Relaxed structures: amorphous SiO2/HfO2 with an oxide layer of 50% Ba and 50% Sm

Each slab has the added oxide between SiO2 below and HfO2 above. Learned potentials melted, quenched and relaxed it. DFT then relaxed only its middle, for up to 12 steps.

A slab (Ba4Hf24O106Si24Sm4), relaxed in r2SCAN:
162
Lattice="10.5 0 0 0 10.5 0 0 0 30" pbc="T T F"
O 8.869 8.301 5.467
O 10.175 5.834 5.588
O 0.759 0.532 5.724
O 6.502 7.397 5.714
O 6.655 10.052 5.717
O 0.396 3.266 5.77
O 6.299 2.237 5.853
O 8.28 4 5.868
O 0.887 8.255 6.029
Si 7.415 8.677 6.111
Si 10.03 7.358 6.155
Si 9.808 4.388 6.263
O 5.803 4.938 6.266
Si 6.811 3.659 6.46
Si 0.844 1.93 6.575
Si 6.358 0.833 6.698
Si 0.954 9.727 6.71
Si 6.037 6.415 6.909
O 2.39 1.992 7.138
O 4.859 0.7 7.414
O 2.43 9.941 7.378
O 7.738 0.859 7.597
O 4.779 7.23 7.551
O 9.678 7.114 7.718
O 10.159 9.803 7.732
Si 3.263 0.778 7.848
O 10.222 1.77 7.775
O 7.6 8.695 7.754
O 9.866 4.404 7.877
O 6.827 3.411 8.056
O 7.197 6.24 8.068
Si 9.21 0.554 8.244
Si 8.287 7.394 8.486
O 2.878 5.903 8.619
O 4.265 3.652 8.875
Si 3.914 7.117 8.894
O 1.534 3.655 9.159
Si 5.827 3.305 9.329
Si 10.478 4.132 9.333
Si 2.93 4.439 9.348
O 3.043 8.394 9.34
O 3.017 0.925 9.447
O 9.056 0.338 9.822
O 5.68 1.854 9.987
O 9.343 3.195 9.995
O 8.489 7.511 10.075
O 4.779 6.721 10.242
O 0.553 8.17 10.256
O 6.707 4.181 10.427
O 0.091 5.32 10.455
Si 2.094 8.373 10.657
O 3.177 4.742 10.941
Si 3.165 0.587 11.034
Si 8.102 3.511 10.995
Si 9.689 7.98 11.089
O 4.671 0.084 11.324
Si 8.621 0.375 11.394
O 7.693 2.007 11.396
Si 5.976 1.168 11.477
Si 3.853 6.137 11.494
O 2.24 9.76 11.453
O 7.048 10.368 11.649
O 2.615 7.202 11.656
O 9.205 9.272 11.889
O 8.686 4.547 12.128
Si 10.203 5.282 12.067
O 2.667 1.596 12.159
O 9.901 6.907 12.309
O 9.68 1.118 12.393
Ba 6.294 7.984 12.672
O 4.645 5.888 12.82
O 5.648 1.942 12.874
O 0.688 4.71 13.14
Ba 3.109 3.69 13.393
Si 9.493 1 14
O 4.809 9.548 14.112
Sm 2.768 10.476 14.145
O 8.318 10.357 14.326
O 7.912 7.22 14.509
O 0.398 0.391 14.568
Sm 6.127 0.602 14.636
O 9.024 2.345 14.739
Sm 9.54 8.499 14.668
Ba 7.805 4.702 14.934
O 3.757 1.749 15.021
Ba 0.388 2.424 16.443
O 2.404 9.794 16.37
O 5.875 4.308 16.829
Sm 4.429 2.564 16.905
O 9.78 9.007 16.854
O 5.838 0.668 16.951
O 9.358 4.393 16.994
O 2.517 3.844 17.208
Hf 2.545 9.909 18.216
O 3.741 1.064 18.549
Hf 9.323 9.806 18.477
O 0.675 0.489 18.594
O 7.977 0.905 18.556
Hf 5.941 5.07 18.62
O 4.142 6.192 18.603
O 7.644 6.245 18.586
O 7.46 8.907 18.589
O 4.363 8.991 18.586
Hf 5.972 10.238 18.666
Hf 9.194 4.838 18.813
O 0.693 5.665 18.828
Hf 2.597 4.802 18.883
O 4.521 3.675 19.25
O 7.355 3.794 19.418
O 9.777 3.034 19.628
O 2.101 8.368 19.57
O 9.608 8.423 19.923
Hf 7.907 2.04 20.135
O 2.141 3.171 20.054
Hf 4.199 7.555 20.125
Hf 0.686 1.711 20.232
Hf 0.663 7.118 20.247
Hf 7.575 7.53 20.176
Hf 3.93 2.058 20.255
O 5.912 1.122 20.373
O 5.898 8.663 20.53
O 5.891 6.128 20.602
O 2.432 0.681 20.745
O 9.438 0.716 20.743
O 9.348 6.01 20.707
O 2.5 6.077 20.727
O 0.662 1.959 22.327
O 4.166 1.954 22.326
O 7.67 1.958 22.331
O 0.666 7.21 22.339
O 4.168 7.205 22.336
O 7.673 7.207 22.335
O 0.669 4.683 22.535
O 4.166 4.678 22.524
O 7.671 4.681 22.53
O 0.67 9.93 22.527
O 4.171 9.928 22.521
O 7.674 9.93 22.524
Hf 2.421 0.545 22.806
Hf 5.922 0.545 22.81
Hf 9.421 0.549 22.813
Hf 2.419 5.796 22.822
Hf 5.918 5.796 22.816
Hf 9.42 5.799 22.823
Hf 0.668 3.207 23.917
Hf 4.167 3.207 23.912
Hf 7.668 3.21 23.917
Hf 0.671 8.463 23.922
Hf 4.172 8.461 23.916
Hf 7.673 8.461 23.917
O 2.416 1.914 24.278
O 5.918 1.914 24.283
O 9.418 1.917 24.287
O 2.42 4.356 24.349
O 5.915 4.356 24.34
O 9.418 4.358 24.349
O 2.421 7.168 24.293
O 5.923 7.165 24.287
O 9.42 7.169 24.297
O 2.424 9.611 24.34
O 5.922 9.608 24.338
O 9.422 9.612 24.345

A slab (Ba4Hf24O106Si24Sm4), relaxed in r2SCAN:
162
Lattice="10.5 0 0 0 10.5 0 0 0 29" pbc="T T F"
O 4.819 0.511 5.002
O 2.461 5.691 5.165
O 5.513 8.206 5.154
O 10.147 10.12 5.242
O 2.208 0.648 5.33
O 5.112 5.533 5.342
O 7.657 6.452 5.307
O 1.726 8.403 5.269
O 7.354 10.024 5.27
O 3.628 3.132 5.356
O 10.402 6.494 5.536
Si 5.764 9.775 5.597
Si 3.611 1.467 5.678
Si 6.106 6.777 5.746
Si 1.202 9.896 5.748
Si 3.704 4.766 5.768
Si 1.471 6.856 5.803
Si 8.765 9.824 6.086
Si 8.962 6.721 6.278
O 8.879 8.307 6.683
O 5.441 9.821 7.204
O 8.666 0.412 7.276
O 3.866 1.414 7.279
O 8.414 3.063 7.424
O 3.632 4.993 7.389
O 1.766 6.825 7.412
O 6.324 6.992 7.351
O 1.096 9.805 7.353
O 8.94 5.704 7.557
Si 5.03 0.634 8.096
O 6.371 1.542 8.146
Si 7.987 1.631 8.073
Si 3.048 6.274 8.234
Si 8.961 4.293 8.354
O 4.09 7.516 8.432
O 0.04 3.918 8.714
O 1.089 1.398 8.837
Si 5.675 7.401 8.797
Si 0.983 10.272 8.883
O 2.739 3.308 9.338
Si 1.153 2.911 9.422
O 4.326 0.355 9.492
O 8.459 1.519 9.625
O 7.938 4.44 9.582
O 2.389 5.884 9.65
O 6.176 8.722 9.625
O 10.058 9.954 9.579
O 1.973 9.363 9.785
O 5.306 3.766 9.886
O 6.035 6.221 9.851
Si 6.528 4.754 10.305
Si 9.111 0.345 10.533
Si 3.824 3.537 10.514
O 0.98 2.849 11.012
Si 4.322 0.594 11.076
Si 6.556 9.226 11.147
O 8.116 9.697 11.087
Si 2.456 6.034 11.283
O 3.992 2.153 11.409
O 3.09 7.556 11.449
Si 2.237 8.956 11.356
O 5.8 0.149 11.56
O 3.494 4.734 11.587
O 9.78 1.06 11.808
O 3.239 10.18 11.823
O 6.814 4.6 11.892
O 9.332 3.737 11.987
Si 10.407 2.54 12.183
O 1.163 5.907 12.183
O 6.391 8.234 12.357
O 1.012 9.011 12.367
Ba 9.384 7.543 12.456
Si 8.058 4.144 12.907
O 0.626 2.471 13.598
O 7.642 2.821 13.708
O 8.449 5.442 13.787
Ba 4.984 2.767 13.914
Ba 1.774 0.247 14.314
O 4.252 0.353 14.42
Sm 5.82 9.349 14.37
Ba 1.317 4.729 14.698
O 8.121 8.47 14.712
O 3.497 3.925 15.48
O 7.136 0.347 15.65
Sm 7.526 6.289 15.72
Sm 8.105 2.5 15.889
O 6.613 4.166 15.851
O 5.593 7.651 15.916
O 10.004 0.312 16.224
Hf 8.439 9.513 16.349
O 9.859 3.912 16.412
O 9.251 7.516 16.836
Sm 4.792 4.122 17.218
O 3.708 6.145 17.669
O 4.062 2.004 17.881
O 6.717 2.156 17.901
O 1.423 2.311 17.913
O 6.547 6.064 17.898
Hf 5.094 7.578 17.89
O 1.398 9.238 17.945
O 6.826 9.288 17.885
O 4.173 9.441 17.927
Hf 0.32 0.572 18.099
O 0.927 5.823 18.108
Hf 0.06 3.877 18.242
Hf 5.31 0.571 18.362
Hf 0.027 7.682 18.36
O 9.392 9.648 18.563
O 9.456 1.972 18.692
O 8.83 4.358 19.149
O 3.695 4.139 19.428
Hf 2.621 5.851 19.44
Hf 2.785 2.341 19.506
Hf 7.718 2.522 19.55
Hf 7.533 5.821 19.602
O 8.955 7.339 19.605
Hf 7.787 9.11 19.636
Hf 2.77 9.312 19.553
O 3.785 7.571 19.691
O 1.33 0.538 19.948
O 3.966 0.552 19.913
O 6.781 0.551 19.975
O 1.242 3.992 20.015
O 1.274 7.637 20.043
O 6.426 7.623 20.02
O 6.5 4.084 20.082
O 2.454 2.32 21.676
O 7.706 2.321 21.694
O 2.449 5.819 21.675
O 7.701 5.824 21.693
O 2.455 9.333 21.677
O 7.71 9.33 21.694
O 5.18 2.323 21.886
O 10.424 2.32 21.88
O 5.176 5.824 21.88
O 10.421 5.819 21.876
O 5.181 9.325 21.885
O 10.427 9.322 21.881
Hf 1.041 0.572 22.162
Hf 6.296 0.574 22.179
Hf 1.037 4.07 22.159
Hf 6.292 4.073 22.176
Hf 1.036 7.571 22.158
Hf 6.291 7.574 22.177
Hf 3.701 2.322 23.267
Hf 8.958 2.318 23.276
Hf 3.7 5.822 23.264
Hf 8.955 5.819 23.276
Hf 3.704 9.325 23.265
Hf 8.96 9.32 23.277
O 2.41 0.577 23.637
O 2.406 4.074 23.633
O 7.66 4.072 23.65
O 2.407 7.574 23.627
O 7.661 7.573 23.65
O 4.85 0.572 23.699
O 7.664 0.573 23.655
O 10.107 0.57 23.697
O 4.846 4.075 23.694
O 10.103 4.069 23.694
O 4.846 7.573 23.695
O 10.103 7.567 23.692

A slab (Ba4Hf24O106Si24Sm4), relaxed in r2SCAN:
162
Lattice="10.5 0 0 0 10.5 0 0 0 30" pbc="T T F"
O 3.666 2.724 5.549
O 3.032 5.545 5.472
O 1.016 7.548 5.507
O 10.329 9.98 5.697
O 8.821 7.913 5.773
O 4.324 0.111 5.933
O 6.169 8.656 5.897
O 1.853 0.997 6.08
O 6.963 6.157 6.137
O 3.54 8.05 6.135
O 9.912 2.078 6.193
Si 3.625 4.202 6.238
Si 2.386 6.914 6.154
Si 10.304 8.427 6.175
Si 3.38 1.358 6.401
Si 7.364 7.682 6.441
Si 0.332 0.782 6.516
Si 4.714 9.126 6.478
O 7.902 3.769 6.625
O 5.187 4.408 6.606
O 10.488 4.592 6.917
Si 6.7 4.818 6.983
Si 9.413 3.357 7.061
O 2.556 3.998 7.462
O 1.871 6.428 7.638
O 10.494 8.426 7.806
Si 1.29 4.928 7.874
O 3.558 1.579 8.007
O 7.48 7.823 8.04
O 0.295 0.471 8.119
O 4.841 9.188 8.079
O 9.469 2.91 8.621
O 6.757 5.049 8.594
Si 10.331 9.633 8.895
O 4.723 3.605 9.222
O 5.621 0.969 9.34
Si 4.385 2.081 9.299
O 8.771 9.719 9.347
O 0.919 4.515 9.395
Si 7.75 8.435 9.492
Si 5.214 9.89 9.472
Si 10.018 3.78 9.892
Si 5.982 4.465 9.93
O 6.455 9.136 10.136
O 0.67 9.219 10.195
O 9.085 5.044 10.271
O 8.203 7.429 10.628
O 3.604 1.863 10.732
O 5.388 5.716 10.724
O 4.106 9.82 10.653
O 6.802 3.388 10.752
O 10.161 2.773 11.098
Ba 7.938 1.398 11.279
Si 9.072 6.257 11.308
O 0.066 6.856 11.447
Si 0.922 8.225 11.478
Si 3.685 0.524 11.648
O 2.431 7.861 11.686
O 2.173 0.343 12.133
Sm 4.215 6.702 12.259
Ba 1.482 3.159 12.698
O 8.533 5.858 12.767
O 0.295 9.116 12.777
O 4.592 0.713 12.983
O 3.114 5.113 13.39
Si 1.347 10.23 13.383
O 7.093 1.392 13.702
O 4.943 7.968 13.883
O 0.729 0.997 14.113
Si 5.627 1.147 14.222
Si 8.697 5.367 14.319
O 2.235 9.29 14.375
O 9.778 4.139 14.513
Si 2.845 5.014 14.969
O 7.34 4.959 15.04
O 5.047 2.313 15.22
O 9.458 6.52 15.232
Hf 4.131 9.059 15.211
O 1.907 3.697 15.262
O 5.558 10.448 15.376
O 1.751 6.217 15.507
Sm 0.435 8.156 15.482
Ba 7.936 2.572 15.904
O 4.051 5.398 15.945
Sm 1.17 1.383 16.34
Hf 0.245 4.787 16.343
O 10.199 10.043 16.383
O 3.089 0.023 16.548
O 4.308 8.082 16.877
Hf 4.459 1.449 17.007
Ba 6.912 6.549 17.047
O 10.256 2.924 17.076
O 2.895 2.441 17.429
Hf 3.062 6.489 17.423
O 1.627 8.143 17.451
O 9.458 5.245 17.76
O 1.751 5.018 17.867
O 8.213 0.307 18.35
O 9 7.89 18.255
Hf 9.775 9.628 18.293
O 4.654 0.027 18.521
O 4.383 5.321 18.509
Hf 2.926 9.36 18.533
O 1.164 0.148 18.684
O 5.086 2.716 18.705
O 7.643 3.44 18.661
Hf 2.985 3.77 19.077
Hf 9.69 3.751 19.135
O 3.431 7.578 19.332
O 1.097 3.096 19.469
Si 6.355 3.313 19.602
O 6.478 7.003 19.774
Hf 8.05 0.609 20.304
O 9.665 1.872 20.291
Hf 4.698 6.26 20.277
Hf 4.729 0.846 20.351
Hf 1.229 1.308 20.362
O 3.119 2.108 20.396
Sm 8.57 7.092 20.379
O 9.534 9.606 20.537
O 6.514 2.003 20.563
O 6.04 4.525 20.611
O 9.596 4.961 20.644
O 2.924 10.076 20.571
O 3.106 4.848 20.742
O 6.333 10.002 20.782
O 1.082 0.679 22.386
O 4.59 0.681 22.381
O 8.092 0.675 22.39
O 1.079 5.926 22.386
O 4.588 5.926 22.382
O 8.084 5.925 22.386
O 1.083 3.402 22.574
O 4.586 3.405 22.575
O 8.083 3.398 22.575
O 1.087 8.654 22.577
O 4.591 8.656 22.566
O 8.093 8.651 22.577
Hf 2.833 4.522 22.867
Hf 6.337 4.522 22.869
Hf 9.832 4.521 22.867
Hf 2.84 9.773 22.864
Hf 6.343 9.774 22.864
Hf 9.84 9.774 22.875
Hf 1.085 1.937 23.966
Hf 4.587 1.939 23.964
Hf 8.085 1.937 23.97
Hf 1.084 7.188 23.966
Hf 4.587 7.191 23.959
Hf 8.086 7.186 23.968
O 2.841 0.649 24.331
O 6.337 0.65 24.333
O 9.84 0.648 24.346
O 2.835 5.901 24.332
O 6.337 5.9 24.338
O 9.834 5.897 24.338
O 2.834 3.09 24.395
O 6.335 3.091 24.399
O 9.834 3.089 24.395
O 2.84 8.341 24.389
O 6.335 8.341 24.389
O 9.837 8.339 24.402

A slab (Ba4Hf24O106Si24Sm4), relaxed in r2SCAN:
162
Lattice="10.5 0 0 0 10.5 0 0 0 29" pbc="T T F"
O 9.397 2.346 5.155
O 0.727 4.237 5.189
O 8.346 4.826 5.162
O 1.41 1.772 5.625
Si 9.644 3.925 5.557
O 10.32 10.194 5.646
O 3.377 3.662 5.832
O 6.551 6.678 5.769
Si 10.37 1.303 5.941
Si 1.814 3.294 6.035
O 2.364 9.515 6.15
Si 7.235 5.285 6.279
O 6.019 4.172 6.424
O 4.699 8.564 6.374
Si 0.819 9.331 6.601
O 4.219 6.012 6.694
Si 4.443 4.417 6.816
Si 5.361 7.169 6.761
O 0.429 7.787 6.929
O 9.6 4.135 7.144
Si 3.451 9.07 7.278
O 9.992 1.498 7.523
O 1.483 3.366 7.633
O 7.773 5.666 7.788
O 2.749 7.837 8.116
O 0.869 9.965 8.101
O 4.112 3.984 8.341
Si 0.24 4.218 8.262
Si 1.226 7.245 8.278
O 5.928 7.349 8.289
O 4.053 10.207 8.281
O 0.948 5.666 8.374
Si 10.428 0.563 8.776
Si 7.119 6.409 9.191
O 6.373 0.275 9.406
Si 4.771 0.259 9.59
O 7.881 2.499 9.581
O 9.083 0.202 9.655
O 4.163 1.725 9.739
O 0.587 7.763 9.653
O 0.914 1.322 9.83
Si 3.94 3.296 9.767
O 10.333 3.645 9.771
O 8.178 5.153 9.989
O 8.02 7.605 9.959
Si 7.658 0.96 10.124
O 2.402 3.578 10.207
Si 8.611 3.721 10.365
O 5.966 6.107 10.371
Si 1.118 2.72 10.604
O 4.945 3.809 10.91
O 4.3 9.967 10.95
Si 0.715 8.15 11.175
O 1.628 9.486 11.341
Si 5.262 5.294 11.535
Si 8.239 7.804 11.548
O 7.41 1.025 11.711
O 3.815 6.023 11.769
O 9.766 8.493 11.769
O 8.815 3.394 11.902
Si 3.091 9.758 11.994
O 0.898 2.661 12.141
O 1.418 6.993 12.086
O 7.256 8.791 12.29
O 8.357 6.424 12.462
Ba 9.877 0.698 12.837
Si 2.934 6.877 12.776
O 5.977 4.982 12.935
O 3.475 8.436 12.882
O 2.842 0.49 12.992
Sm 6.981 2.911 13.173
Ba 0.288 4.753 13.495
O 5.049 1.771 13.567
Sm 6.264 10.053 13.747
Si 7.93 6.22 14.029
Si 3.677 1.241 14.214
O 2.695 6.274 14.223
O 8.151 4.617 14.448
O 7.729 1.013 14.485
O 6.717 7.052 14.712
O 9.917 2.722 14.947
O 9.195 6.955 14.873
O 2.691 2.275 14.968
O 4.229 10.476 15.125
O 0.462 0.261 15.221
Ba 1.177 8.358 15.336
Hf 0.906 1.922 15.937
Ba 4.658 5.882 15.93
O 6.664 9.376 15.988
Hf 8.806 3.91 16.377
O 0.205 4.683 16.417
Hf 7.987 7.679 16.416
Sm 8.219 0.515 16.655
O 7.505 5.512 16.742
O 9.376 9.068 16.933
O 3.737 8.178 16.967
Hf 4.728 9.889 17.03
O 7.363 2.636 17.167
O 3.197 0.726 17.502
O 10.11 1.99 17.53
O 1.115 7.572 17.578
O 2.759 5.694 18.006
O 6.535 7.555 17.974
Hf 0.606 5.637 18.127
O 9.269 6.811 18.067
O 6.28 0.306 18.215
O 9.036 4.35 18.592
Hf 7.413 5.646 18.73
O 5.868 4.259 18.893
Hf 2.89 7.719 18.857
Hf 6.415 2.263 19.018
Hf 10.166 8.456 18.989
O 1.553 9.415 19.19
O 4.338 9.388 19.189
O 1.133 4.084 19.321
Hf 2.856 0.439 19.401
Hf 10.113 2.759 19.424
O 8.437 9.53 19.351
Hf 6.65 8.825 19.542
Sm 3.539 4.477 19.709
O 4.499 1.838 19.846
O 1.176 1.521 19.918
O 8.163 1.935 19.87
O 4.355 6.669 19.922
O 1.014 6.927 19.902
O 7.794 7.065 20.055
O 2.85 3.032 21.545
O 6.35 3.034 21.546
O 9.844 3.036 21.547
O 2.849 8.284 21.557
O 6.351 8.286 21.558
O 9.843 8.288 21.559
O 2.851 0.505 21.742
O 6.353 0.506 21.745
O 9.851 0.508 21.745
O 2.852 5.759 21.749
O 6.354 5.759 21.75
O 9.852 5.761 21.753
Hf 1.101 1.622 22.028
Hf 4.603 1.621 22.028
Hf 8.101 1.624 22.031
Hf 1.102 6.874 22.042
Hf 4.604 6.873 22.042
Hf 8.101 6.877 22.045
Hf 2.852 4.284 23.131
Hf 6.353 4.283 23.133
Hf 9.852 4.285 23.134
Hf 2.852 9.539 23.137
Hf 6.352 9.539 23.14
Hf 9.851 9.541 23.141
O 1.101 2.991 23.499
O 4.602 2.99 23.5
O 8.1 2.991 23.506
O 1.099 8.245 23.512
O 4.601 8.244 23.514
O 8.099 8.245 23.52
O 1.103 0.186 23.559
O 4.601 0.186 23.56
O 8.102 0.188 23.562
O 1.105 5.431 23.565
O 4.602 5.43 23.564
O 8.103 5.432 23.566

A slab (Ba4Hf24O106Si24Sm4), relaxed in r2SCAN:
162
Lattice="10.5 0 0 0 10.5 0 0 0 30" pbc="T T F"
O 9.19 0.723 5.401
O 6.332 1.3 5.38
O 3.861 0.31 5.544
O 1.359 10.039 5.627
O 3.289 8.157 5.807
O 3.444 5.372 5.96
Si 7.74 1.018 6.155
Si 4.929 1.329 6.234
Si 2.856 9.693 6.19
Si 10.483 0.13 6.272
O 4.402 2.863 6.314
Si 3.821 6.833 6.586
O 5.456 6.79 6.603
Si 3.469 4.04 6.909
O 7.414 4.981 6.873
O 7.447 10.14 6.936
O 1.947 3.514 6.959
O 8.003 7.577 6.969
O 0.426 1.409 7.142
O 7.867 2.301 7.141
O 9.841 3.925 7.107
O 9.927 9.384 7.145
Si 6.879 6.454 7.298
Si 0.567 2.962 7.534
Si 8.284 3.799 7.569
Si 8.409 9.022 7.574
O 5.157 0.792 7.768
O 3.045 9.826 7.82
O 3.082 6.84 8.065
O 3.98 4.497 8.414
O 5.314 8.679 8.588
Si 4.472 10.071 8.593
O 6.716 6.516 8.917
O 0.556 2.949 9.152
O 8.104 3.951 9.161
Si 3.328 5.729 9.246
O 8.279 9.181 9.166
Si 5.656 7.477 9.712
O 4.135 0.015 10.107
O 2.083 4.981 10.099
Si 1.763 3.337 10.191
O 4.35 6.532 10.198
O 3.277 2.695 10.252
O 9.829 0.367 10.503
Si 8.656 9.714 10.639
Si 7.878 4.401 10.722
O 6.233 8.074 11.034
O 1.692 0.062 11.179
O 6.418 4.75 11.214
O 8.852 5.647 11.237
O 7.442 0.167 11.264
O 8.297 2.915 11.428
Si 0.446 1.028 11.483
O 0.995 2.637 11.489
Si 3.265 10.37 11.475
O 5.782 2.114 11.572
Si 4.223 2.599 11.609
O 9.009 8.438 11.594
Si 7.32 1.704 11.87
Si 8.828 6.927 12.331
O 3.693 9.139 12.331
O 3.594 1.256 12.369
O 3.925 3.82 12.59
O 10.354 0.924 12.972
Sm 5.843 8.923 13.004
Sm 5.519 5.521 13.109
O 7.453 6.999 13.24
O 7.739 1.407 13.449
O 10.013 6.631 13.387
Ba 1.335 4.884 13.477
Si 9.273 1.417 14.063
O 4.685 7.364 14.099
O 9.642 2.939 14.54
Sm 3.669 1.567 14.699
O 5.038 10.285 14.723
O 6.278 4.771 15.067
O 2.161 0.027 15.295
O 9.359 0.404 15.301
O 3.671 3.918 15.424
Sm 3.721 8.74 15.618
Ba 8.566 6.325 15.727
O 5.552 2.272 15.825
Si 5.241 3.865 15.928
O 0.547 4.664 15.883
Si 10.25 3.275 16.06
Ba 6.988 0.365 16.541
O 0.709 2.03 16.481
Hf 0.512 10.393 16.561
O 9.487 8.871 17.006
O 9.019 3.586 17.093
O 5.484 8.711 17.06
O 2.058 9.051 17.334
O 5.309 4.276 17.514
Ba 2.4 3.794 17.904
O 0.013 0.115 18.526
O 4.111 1.91 18.8
O 7.619 7.294 18.798
O 7.454 1.979 18.856
O 3.908 7.188 18.882
Hf 5.742 8.346 18.924
Hf 9.27 8.906 18.994
Hf 5.682 3.185 19.137
Hf 9.012 3.417 19.114
O 0.338 2.699 19.166
O 0.516 7.809 19.187
Hf 2.452 8.674 19.204
O 7.21 9.798 19.238
O 4.377 9.64 19.728
O 7.233 4.375 19.837
O 9.545 5.238 19.813
O 2.024 5.244 19.994
O 4.593 4.341 20.26
O 2.018 10.311 20.254
Hf 0.442 1.118 20.379
Hf 7.601 0.816 20.546
Hf 3.765 0.956 20.497
Hf 7.651 6.201 20.476
Hf 3.809 6.052 20.561
Hf 0.514 6.36 20.562
O 9.328 10.233 20.647
O 5.775 7.139 20.848
O 5.727 1.802 20.949
O 9.074 2.26 20.971
O 9.171 7.472 21.039
O 2.206 2.151 21.063
O 2.283 7.539 21.069
O 0.455 0.972 22.658
O 3.952 0.973 22.66
O 7.454 0.972 22.659
O 0.456 6.223 22.662
O 3.953 6.222 22.663
O 7.451 6.224 22.663
O 0.453 3.494 22.851
O 3.953 3.495 22.856
O 7.454 3.495 22.854
O 0.453 8.744 22.854
O 3.956 8.747 22.852
O 7.452 8.744 22.857
Hf 2.203 2.376 23.144
Hf 5.703 2.377 23.144
Hf 9.203 2.376 23.143
Hf 2.204 7.627 23.146
Hf 5.702 7.625 23.149
Hf 9.203 7.626 23.148
Hf 0.454 4.96 24.241
Hf 3.953 4.96 24.244
Hf 7.453 4.96 24.242
Hf 0.454 10.211 24.24
Hf 3.955 10.211 24.241
Hf 7.454 10.21 24.242
O 2.202 1 24.616
O 5.704 0.995 24.611
O 9.203 0.996 24.612
O 5.7 6.246 24.619
O 9.204 6.247 24.616
O 2.203 6.251 24.619
O 2.201 3.809 24.67
O 5.704 3.805 24.673
O 9.204 3.807 24.671
O 2.205 9.061 24.669
O 5.702 9.054 24.678
O 9.204 9.057 24.674

A slab (Ba4Hf24O106Si24Sm4), relaxed in r2SCAN:
162
Lattice="10.5 0 0 0 10.5 0 0 0 30" pbc="T T F"
O 3.067 4.83 5.463
O 4.667 7.1 5.532
O 5.625 4.54 5.583
O 2.52 8.545 5.659
O 5.421 1.825 5.844
O 1.335 2.779 5.873
O 0.708 10.421 5.916
Si 4.436 5.567 5.977
O 0.04 7.7 5.993
O 4.965 9.688 5.976
O 9.241 5.176 6.104
O 7.597 3.036 6.342
Si 4.02 8.399 6.268
O 3.071 0.876 6.364
Si 5.995 3.208 6.448
Si 1.106 8.886 6.376
Si 1.522 1.25 6.479
Si 2.011 4.146 6.505
Si 4.64 0.647 6.61
Si 10.241 6.297 6.771
O 1.077 5.396 6.959
Si 8.636 4.002 7.073
O 4.352 5.691 7.598
O 9.753 3.099 7.814
O 2.792 3.655 7.859
O 3.855 8.33 7.897
O 1.115 1.322 8.024
O 5.402 3.393 7.972
O 1.316 8.785 8.003
O 5.012 0.699 8.194
O 7.817 4.798 8.229
O 9.558 6.74 8.191
Si 4.153 4.334 8.457
Si 10.461 2.067 8.832
Si 2.661 8.774 8.92
Si 8.626 5.834 9.159
O 2.873 10.29 9.447
Si 4.363 0.403 9.654
O 9.67 0.92 9.681
O 7.206 6.509 9.751
O 4.669 4.906 9.906
O 0.738 2.971 9.951
O 2.231 7.748 10.061
O 4.363 1.837 10.425
O 9.556 5.446 10.445
Si 5.92 5.806 10.572
O 4.972 9.701 10.592
Si 9.821 0.298 11.236
O 5.161 7.156 11.214
O 0.517 9.588 11.292
Si 1.495 8.279 11.43
Si 0.924 2.797 11.545
O 6.666 4.993 11.732
Si 4.539 8.562 11.694
Si 10.271 5.609 11.922
O 8.448 10.488 11.918
O 2.325 2.144 12.013
Si 3.929 2.237 11.954
O 0.695 6.979 11.99
O 10.341 1.693 12.063
O 0.709 4.277 12.172
O 2.937 8.588 12.214
O 4.337 3.691 12.47
O 4.748 1.14 12.833
Ba 7.6 2.223 13.045
O 5.261 8.985 13.095
O 9.241 5.623 13.151
Sm 7.139 6.497 13.395
O 5.01 5.996 13.797
Si 4.592 4.447 13.917
Si 4.981 10.426 13.896
O 6.506 0.22 14.455
O 5.74 3.533 14.638
O 3.211 4.483 14.773
O 7.827 8.197 14.916
O 3.843 10.291 14.952
Ba 3.279 7.669 15.197
O 7.223 5.516 15.548
Si 7.213 9.626 15.458
O 1.198 8.942 15.675
Ba 9.972 4.791 15.811
O 8.138 2.886 16.162
O 8.433 10.382 16.178
O 6.013 8.976 16.35
Ba 2.054 0.674 16.502
Hf 6.47 3.826 16.574
O 1.397 3.157 16.695
Hf 2.938 4.25 16.728
Hf 6.795 7.122 16.714
Sm 9.973 8.746 16.781
O 1.74 6.004 16.894
O 4.502 2.985 17.034
O 4.986 6.271 17.088
O 8.799 6.84 17.199
Sm 8.53 1.358 18.023
O 6.739 2.703 18.356
O 10.235 10.351 18.405
O 3.364 10.267 18.522
Sm 5.059 1.194 18.625
O 6.971 5.144 18.571
O 6.773 7.595 18.74
O 6.901 10.44 18.667
O 3.282 4.927 18.759
O 10.25 5.049 18.785
Hf 1.515 6.254 18.853
O 0.123 7.713 19.044
Hf 4.91 6.529 19.179
Hf 8.653 6.491 19.207
O 3.038 7.521 19.238
O 8.74 2.754 19.968
O 1.579 2.74 20.077
Hf 6.873 3.781 20.113
O 4.964 2.768 20.249
Hf 6.838 9.22 20.243
Hf 3.403 9.316 20.227
Hf 10.195 9.447 20.222
Hf 3.25 3.757 20.403
Hf 10.387 3.774 20.353
O 8.571 8.056 20.436
O 5.108 8.06 20.466
O 5.058 0.027 20.718
O 5.122 5.244 20.706
O 8.575 0.033 20.772
O 8.509 5.184 20.776
O 1.568 5.287 20.753
O 1.554 10.089 20.761
O 3.314 4.055 22.406
O 6.814 4.056 22.404
O 10.317 4.057 22.405
O 3.315 9.305 22.404
O 6.816 9.306 22.401
O 10.316 9.307 22.403
O 3.317 1.333 22.598
O 6.816 1.333 22.597
O 10.317 1.334 22.597
O 3.316 6.582 22.601
O 6.817 6.582 22.597
O 10.317 6.583 22.598
Hf 1.566 0.22 22.888
Hf 5.066 0.22 22.887
Hf 8.567 0.221 22.886
Hf 1.565 5.469 22.89
Hf 5.066 5.469 22.889
Hf 8.567 5.47 22.888
Hf 3.317 2.805 23.989
Hf 6.816 2.805 23.988
Hf 10.317 2.805 23.987
Hf 3.317 8.055 23.988
Hf 6.817 8.056 23.985
Hf 10.317 8.057 23.988
O 1.567 1.658 24.412
O 5.066 1.66 24.412
O 8.566 1.658 24.411
O 1.563 4.1 24.364
O 5.066 4.101 24.363
O 8.566 4.099 24.361
O 1.566 6.909 24.413
O 5.068 6.911 24.411
O 8.566 6.909 24.413
O 8.565 9.35 24.358
O 1.564 9.351 24.361
O 5.067 9.351 24.36
